Relaxed surfaces of ScBe4C2N (R3m)

Miller indices refer to the conventional cell with roughly a = 3.1 Å, c = 22.8 Å. A slab's termination, or an adsorbate's site, needn't be the most stable one. Unless it was free, the lattice is the bulk crystal's, which may come from another functional.

A (10-14) slab (20 Be, 10 C, 5 N and 5 Sc atoms), relaxed in r2SCAN with the first 12 atoms held:
40
Lattice="3.0878 0 0 0 8.4817 0 0 0 26.181" pbc="T T F"
Be 0 1.315 11.213
Be 1.544 7.161 11.452
Be 0 3.204 12.303
Be 1.544 0.564 12.543
C 1.544 4.101 12.87
C 0 1.472 13.105
Sc 0 5.665 13.128
N 1.544 7.449 13.283
Be 1.544 2.439 13.64
Be 0 8.285 13.878
Be 1.544 4.328 14.729
Be 0 1.688 14.97
Be 0 0.957 7.655
Be 1.544 6.788 7.924
C 1.544 1.82 7.956
Sc 0 3.405 8.19
C 0 7.693 8.288
N 1.544 5.237 8.561
Be 1.544 0.174 8.784
Be 0 6.008 9.075
Be 1.544 2.08 9.86
Be 0 7.919 10.151
C 0 2.967 10.412
C 1.544 0.353 10.703
Sc 1.544 4.537 10.667
N 0 6.335 10.926
C 0 5.235 15.326
C 1.544 2.593 15.528
Sc 1.544 6.786 15.551
N 0 0.081 15.774
Be 0 3.572 16.031
Be 1.544 0.918 16.306
Be 0 5.485 17.202
Be 1.544 2.856 17.355
C 1.544 6.376 17.8
C 0 3.725 17.956
Sc 0 7.913 18.022
N 1.544 1.234 18.113
Be 0 2.023 18.439
Be 1.544 4.666 18.361

A (11-20) slab (28 Be, 14 C, 7 N and 7 Sc atoms), relaxed in r2SCAN:
56
Lattice="5.3483 0 0 1.7828 7.6959 0 0 0 24.1635" pbc="T T F"
C 3.581 4.869 7.411
Sc 5.339 6.223 7.4
Be 3.481 3.112 7.538
Be 5.452 1.821 7.592
C 1.794 2.433 7.586
Be 1.913 4.203 7.592
N 0.045 0.172 7.66
Be 1.645 0.705 7.734
Sc 2.675 6.249 8.84
C 6.22 4.943 8.898
N 2.702 0.049 8.957
Be 4.484 0.593 9.016
C 4.451 2.466 8.988
Be 0.875 3.094 9.047
Be 4.452 4.359 8.971
Be 2.71 1.865 9.056
Be 1.811 4.374 10.534
C 3.566 4.946 10.526
Sc 5.33 6.256 10.52
N 5.329 0.124 10.586
Be 1.724 0.602 10.59
Be 5.335 1.86 10.565
C 1.778 2.452 10.563
Be 3.564 3.14 10.555
N 2.652 0.101 12.082
Be 4.457 0.603 12.082
Be 2.671 1.875 12.082
C 4.445 2.47 12.082
Be 0.892 3.113 12.082
Be 4.455 4.387 12.082
C 6.236 4.941 12.082
Sc 2.657 6.254 12.082
N 5.329 0.124 13.578
Be 1.724 0.602 13.574
Be 5.335 1.86 13.599
C 1.778 2.452 13.601
Be 3.564 3.14 13.608
Be 1.811 4.374 13.63
C 3.566 4.946 13.638
Sc 5.33 6.256 13.644
Be 4.484 0.593 15.148
Be 2.71 1.865 15.108
Be 0.875 3.094 15.116
N 2.702 0.049 15.207
C 4.451 2.466 15.175
Be 4.452 4.359 15.193
C 6.22 4.943 15.265
Sc 2.675 6.249 15.323
Be 1.645 0.705 16.429
N 0.045 0.172 16.504
Be 5.452 1.821 16.572
C 1.794 2.433 16.578
Be 3.481 3.112 16.625
Be 1.913 4.203 16.571
C 3.581 4.869 16.753
Sc 5.339 6.223 16.763

A (0001) slab (8 Be, 4 C, 2 N and 2 Sc atoms), relaxed in r2SCAN with the first 6 atoms held:
16
Lattice="3.0878 0 0 -1.5439 2.6741 0 0 0 29.0404" pbc="T T F"
Sc 0 0 11.832
N 0 1.783 13.386
Be 1.544 0.891 13.894
Be 0 1.783 15.146
C 1.544 0.891 15.734
Be 0 0 16.386
Be 0 0 7.574
C 0 1.783 8.024
Be 1.544 0.891 8.662
Be 0 1.783 9.956
C 1.544 0.891 10.534
Be 1.544 0.891 17.635
C 0 0 18.227
Sc 0 1.783 19.518
N 1.544 0.891 21.157
Be 0 0 21.48

A (10-17) slab (20 Be, 10 C, 5 N and 5 Sc atoms), relaxed in r2SCAN with the first 16 atoms held:
40
Lattice="3.0878 0 0 -1.5439 9.9076 0 0 0 24.7363" pbc="T T F"
N 1.544 1.763 10.635
Be 1.544 7.314 10.725
Sc 1.544 9.902 10.922
Be 0 2.719 11.008
C 0 8.322 11.055
Be 0 4.814 11.604
C 1.544 5.832 11.926
Be 0 6.9 12.208
N 0 3.447 12.712
Be 0 8.998 12.802
Sc 1.544 1.678 12.999
C 0 0.099 13.132
Be 1.544 4.403 13.085
Be 1.544 6.498 13.682
C 0 7.516 14.004
Be 1.544 8.584 14.285
Be 0 1.408 7.635
C 1.544 2.404 7.835
Be 0 3.317 8.07
N 0 0.086 8.681
Be 0 5.775 8.845
Sc 0 8.24 8.781
C 1.544 6.622 8.94
Be 1.544 0.999 8.997
Be 1.544 3.117 9.511
C 0 4.165 9.799
Be 1.544 5.196 10.102
N 1.544 5.132 14.808
Be 0 0.791 14.915
Sc 0 3.392 15.095
Be 0 6.063 15.16
C 1.544 1.762 15.331
Be 0 8.175 15.708
C 1.544 9.181 16.067
Be 1.544 0.237 16.232
N 0 6.847 16.835
Be 1.544 2.678 16.977
Be 1.544 7.675 16.963
Sc 1.544 5.102 17.238
C 0 3.607 17.26
